Relaxed structures: R-3 MgTiO3(0001) on P63/mmc WS2(0001)

3 cells of MgTiO3(0001) on 7 of WS2(0001), with [10-10] along [5-4-10]; the film is strained by −4.1% and −4.1% in the plane and +3.1% along its normal. The learned potential PET-MAD placed the film on the substrate, for up to three pairs of terminations. DFT then relaxed up to 6 Å on each side of the interface, with the rest of the substrate held and the rest of the film rigid, and the same atoms of each slab alone.

The interface (24 Mg, 72 O, 56 S, 24 Ti and 28 W atoms), relaxed in r2SCAN+rVV10:
204
Lattice="-1.5837 8.2292 0 -6.3348 -5.4861 0 0 0 56" pbc="T T F"
S -6.334 -1.83 7.082
S -3.166 -1.83 7.082
S -4.75 0.913 7.082
S -1.583 0.913 7.082
S -6.334 3.656 7.082
S -3.166 3.656 7.082
S -1.583 6.4 7.082
W -6.335 -3.659 8.643
W -4.752 -0.916 8.643
W -1.584 -0.916 8.643
W -6.335 1.827 8.643
W -3.168 1.827 8.643
W -4.752 4.57 8.643
W -1.584 4.57 8.643
S -6.335 -1.829 10.206
S -3.167 -1.829 10.206
S -4.751 0.914 10.206
S -1.584 0.914 10.206
S -6.335 3.657 10.206
S -3.167 3.657 10.206
S -1.584 6.4 10.206
S -6.335 -3.657 13.258
S -4.751 -0.914 13.258
S -1.584 -0.914 13.258
S -6.335 1.829 13.258
S -3.167 1.829 13.258
S -4.751 4.572 13.258
S -1.584 4.572 13.258
W -6.335 -1.829 14.82
W -3.167 -1.829 14.82
W -4.751 0.914 14.82
W -1.584 0.914 14.82
W -6.335 3.657 14.82
W -3.167 3.657 14.82
W -1.584 6.401 14.82
S -6.335 -3.657 16.382
S -4.751 -0.914 16.382
S -1.584 -0.914 16.382
S -6.335 1.829 16.382
S -3.167 1.829 16.382
S -4.751 4.572 16.382
S -1.584 4.572 16.382
S -6.335 -1.829 19.468
S -3.167 -1.829 19.468
S -4.751 0.914 19.468
S -1.584 0.914 19.468
S -6.335 3.657 19.468
S -3.167 3.657 19.468
S -1.584 6.401 19.468
W -6.335 -3.657 21.03
W -4.751 -0.914 21.03
W -1.584 -0.914 21.03
W -6.335 1.829 21.03
W -3.167 1.829 21.03
W -4.751 4.572 21.03
W -1.584 4.572 21.03
S -6.335 -1.829 22.592
S -3.167 -1.829 22.592
S -4.751 0.914 22.592
S -1.584 0.914 22.592
S -6.335 3.657 22.592
S -3.167 3.657 22.592
S -1.584 6.401 22.592
S -6.326 -3.64 25.681
S -4.737 -0.894 25.693
S -1.576 -0.899 25.702
S -6.326 1.841 25.69
S -3.16 1.85 25.694
S -4.736 4.589 25.706
S -1.575 4.591 25.702
W -6.316 -1.817 27.249
W -6.337 3.668 27.248
W -3.167 -1.805 27.267
W -4.742 0.933 27.261
W -1.572 0.94 27.25
W -3.151 3.663 27.268
W -1.566 6.423 27.264
S -6.322 -3.638 28.824
S -4.749 -0.89 28.83
S -1.578 -0.89 28.815
S -3.156 1.837 28.832
S -6.322 1.853 28.829
S -4.751 4.579 28.806
S -1.558 4.589 28.814
Mg -6.716 -0.72 31.372
Mg -1.924 0.207 31.361
Mg -5.118 3.913 31.386
O -5.552 -2.092 31.842
O -1.319 1.902 31.843
O -6.889 3.579 31.844
O -3.695 -0.051 31.869
O -6.062 0.944 31.881
O -4.009 2.505 31.879
O -2.144 4.511 31.898
O -4.46 5.575 31.883
O -2.391 7.05 31.891
Ti -4.056 -1.597 32.762
Ti -7.216 2.041 32.766
Ti -2.484 2.957 32.765
Ti -6.169 -3.44 33.227
Ti -4.585 1.134 33.242
Ti -3.001 5.707 33.27
O -4.606 -3.016 34.136
O -5 -0.435 34.149
O -0.246 0.486 34.142
O -3.02 1.559 34.15
O -0.98 3.188 34.138
O -2.573 -1.377 34.163
O -5.734 2.277 34.151
O -3.417 4.136 34.165
O -1.435 6.135 34.168
Mg -6.696 -0.698 35.153
Mg -1.942 0.223 35.153
Mg -5.117 3.879 35.154
Mg -4.056 -1.607 35.637
Mg -7.224 2.049 35.639
Mg -2.474 2.964 35.638
O -5.771 -1.864 36.623
O -3.421 0.004 36.622
O -6.146 0.694 36.623
O -1.395 1.608 36.623
O -4.187 2.707 36.623
O -6.589 3.662 36.622
O -1.837 4.576 36.622
O -4.562 5.266 36.623
O -2.603 7.279 36.623
Ti -6.168 -3.437 37.478
Ti -4.585 1.134 37.478
Ti -3.001 5.706 37.478
Ti -6.696 -0.694 38.061
Ti -1.945 0.22 38.061
Ti -5.112 3.878 38.061
O -4.693 -3.222 38.916
O -2.343 -1.352 38.916
O -5.136 -0.251 38.917
O -0.384 0.663 38.917
O -3.109 1.35 38.916
O -5.511 2.305 38.916
O -0.76 3.22 38.916
O -3.552 4.321 38.917
O -1.525 5.922 38.916
Mg -4.057 -1.609 39.894
Mg -7.224 2.049 39.894
Mg -2.473 2.963 39.894
Mg -6.168 -3.437 40.392
Mg -4.585 1.135 40.392
Mg -3.001 5.707 40.392
O -5.533 -1.824 41.369
O -3.507 -0.221 41.37
O -6.298 0.879 41.37
O -1.547 1.793 41.37
O -3.949 2.747 41.369
O -6.674 3.437 41.37
O -1.923 4.351 41.37
O -4.715 5.45 41.37
O -2.365 7.319 41.369
Ti -6.696 -0.694 42.225
Ti -1.945 0.22 42.225
Ti -5.113 3.878 42.225
Ti -4.057 -1.609 42.807
Ti -7.224 2.049 42.807
Ti -2.473 2.963 42.807
O -4.455 -3.181 43.663
O -2.496 -1.166 43.663
O -5.221 -0.478 43.663
O -0.469 0.436 43.663
O -2.871 1.391 43.663
O -5.663 2.492 43.663
O -0.912 3.406 43.663
O -3.637 4.093 43.663
O -1.288 5.963 43.663
Mg -6.169 -3.437 44.658
Mg -4.586 1.134 44.658
Mg -3.002 5.706 44.658
Mg -6.697 -0.694 45.131
Mg -1.946 0.221 45.131
Mg -5.113 3.878 45.131
O -5.622 -2.034 46.136
O -3.643 -0.041 46.135
O -6.073 0.907 46.135
O -1.322 1.822 46.135
O -4.038 2.538 46.136
O -6.81 3.616 46.135
O -2.059 4.531 46.135
O -4.49 5.479 46.135
O -2.454 7.11 46.136
Ti -4.057 -1.608 47.039
Ti -7.224 2.05 47.039
Ti -2.473 2.964 47.039
Ti -6.167 -3.436 47.519
Ti -4.583 1.135 47.519
Ti -2.999 5.707 47.519
O -4.657 -2.962 48.417
O -2.584 -1.452 48.415
O -4.928 -0.411 48.415
O -0.177 0.504 48.415
O -3.073 1.61 48.417
O -5.752 2.205 48.415
O -1.001 3.119 48.415
O -3.345 4.161 48.415
O -1.489 6.182 48.417
Mg -6.695 -0.694 48.914
Mg -1.944 0.22 48.914
Mg -5.112 3.877 48.914

The strained slab of R-3 MgTiO3(0001) alone (24 Mg, 72 O and 24 Ti atoms), relaxed in r2SCAN+rVV10:
120
Lattice="-1.5837 8.2292 0 -6.3348 -5.4861 0 0 0 30.72" pbc="T T F"
Mg -6.691 -0.683 6.62
Mg -1.94 0.231 6.62
Mg -5.107 3.888 6.62
O -5.559 -2.076 7.082
O -3.712 -0.053 7.082
O -6.051 0.993 7.082
O -1.299 1.907 7.082
O -3.975 2.496 7.082
O -6.879 3.605 7.082
O -2.128 4.519 7.082
O -4.467 5.565 7.082
O -2.392 7.067 7.082
Ti -4.051 -1.598 7.977
Ti -7.219 2.06 7.977
Ti -2.468 2.974 7.977
Ti -6.163 -3.426 8.461
Ti -4.579 1.145 8.461
Ti -2.995 5.717 8.461
O -4.597 -3.003 9.365
O -2.562 -1.368 9.365
O -4.995 -0.422 9.366
O -0.244 0.492 9.366
O -3.013 1.569 9.365
O -5.729 2.29 9.365
O -0.978 3.204 9.365
O -3.411 4.149 9.366
O -1.429 6.141 9.365
Mg -6.691 -0.683 10.371
Mg -1.94 0.231 10.371
Mg -5.107 3.888 10.371
Mg -4.052 -1.598 10.852
Mg -7.219 2.06 10.852
Mg -2.468 2.974 10.852
O -5.766 -1.854 11.84
O -3.416 0.015 11.839
O -6.141 0.704 11.84
O -1.39 1.618 11.84
O -4.182 2.718 11.84
O -6.584 3.672 11.839
O -1.833 4.586 11.839
O -4.557 5.276 11.84
O -2.598 7.289 11.84
Ti -6.163 -3.427 12.695
Ti -4.58 1.145 12.695
Ti -2.996 5.717 12.695
Ti -6.691 -0.684 13.278
Ti -1.94 0.23 13.278
Ti -5.107 3.888 13.278
O -4.688 -3.211 14.133
O -2.338 -1.342 14.133
O -5.131 -0.241 14.133
O -0.379 0.674 14.133
O -3.104 1.361 14.133
O -5.506 2.316 14.133
O -0.755 3.23 14.133
O -3.547 4.331 14.133
O -1.52 5.932 14.133
Mg -4.052 -1.598 15.111
Mg -7.219 2.059 15.111
Mg -2.468 2.973 15.111
Mg -6.163 -3.426 15.609
Mg -4.58 1.145 15.609
Mg -2.996 5.717 15.609
O -5.528 -1.814 16.586
O -3.502 -0.21 16.587
O -6.293 0.889 16.587
O -1.542 1.803 16.587
O -3.944 2.758 16.586
O -6.669 3.447 16.587
O -1.918 4.362 16.587
O -4.71 5.461 16.587
O -2.36 7.329 16.586
Ti -6.691 -0.684 17.442
Ti -1.94 0.23 17.442
Ti -5.108 3.888 17.442
Ti -4.051 -1.598 18.024
Ti -7.219 2.059 18.024
Ti -2.468 2.974 18.024
O -4.45 -3.171 18.88
O -2.491 -1.155 18.88
O -5.216 -0.468 18.88
O -0.465 0.446 18.88
O -2.866 1.401 18.88
O -5.658 2.502 18.88
O -0.907 3.417 18.88
O -3.632 4.104 18.88
O -1.283 5.973 18.88
Mg -6.164 -3.427 19.875
Mg -4.581 1.145 19.875
Mg -2.997 5.716 19.875
Mg -6.692 -0.683 20.348
Mg -1.941 0.231 20.348
Mg -5.108 3.888 20.348
O -5.617 -2.023 21.353
O -3.638 -0.031 21.352
O -6.068 0.918 21.352
O -1.317 1.832 21.352
O -4.033 2.548 21.353
O -6.805 3.627 21.352
O -2.054 4.541 21.352
O -4.485 5.489 21.352
O -2.449 7.12 21.353
Ti -4.051 -1.597 22.256
Ti -7.219 2.06 22.256
Ti -2.468 2.974 22.256
Ti -6.162 -3.426 22.736
Ti -4.578 1.146 22.736
Ti -2.994 5.717 22.736
O -4.652 -2.951 23.634
O -2.579 -1.442 23.632
O -4.923 -0.4 23.631
O -0.172 0.514 23.631
O -3.068 1.621 23.634
O -5.747 2.215 23.632
O -0.996 3.13 23.632
O -3.34 4.171 23.631
O -1.484 6.192 23.634
Mg -6.69 -0.684 24.131
Mg -1.939 0.23 24.131
Mg -5.106 3.888 24.131
